Relaxed surfaces of PbGd2Rh2 (Immm)

Miller indices refer to the conventional cell with roughly a = 4.5 Å, b = 6.0 Å, c = 8.3 Å. A slab's termination, or an adsorbate's site, needn't be the most stable one. Unless it was free, the lattice is the bulk crystal's, which may come from another functional.

A (112) slab (6 Gd, 3 Pb and 6 Rh atoms, net moment 42.5 μB), relaxed in RPBE:
15
Lattice="5.649 0 0 -1.3088 7.4492 0 0 0 22.1097" pbc="T T F"
Pb 3.887 6.426 7.887
Gd 2.319 1.055 8.069
Rh 3.611 3.659 8.254
Gd 1.067 4.555 8.741
Rh 5.173 1.593 8.954
Rh -0.012 6.779 10.281
Gd 4.063 4.048 10.954
Pb 1.291 2.081 11.055
Gd 4.168 0.115 11.156
Rh 1.286 4.833 11.828
Rh 3.059 2.57 13.156
Gd 0.207 7.057 13.369
Rh 4.62 0.504 13.855
Gd 0.264 3.108 14.041
Pb 3.036 5.186 14.222

A (112) slab with H added as an adsorbate (6 Gd, 1 H, 3 Pb and 6 Rh atoms, net moment 42.6 μB), relaxed in RPBE with the first 8 atoms held:
16
Lattice="5.649 0 0 -1.3088 7.4492 0 0 0 22.1097" pbc="T T F"
Pb 3.887 6.426 6.637
Gd 2.319 1.055 6.819
Rh 3.611 3.659 7.004
Gd 1.067 4.555 7.491
Rh 5.173 1.593 7.704
Rh -0.012 6.779 9.031
Gd 4.063 4.048 9.704
Pb 1.291 2.081 9.805
Gd 4.164 0.125 9.896
Rh 1.279 4.792 10.594
Rh 2.935 2.621 12.01
Gd 0.21 7.046 12.106
Rh 4.508 0.408 12.614
Gd 0.255 3.108 12.778
Pb 2.987 5.196 13.01
H 3.846 1.898 13.329
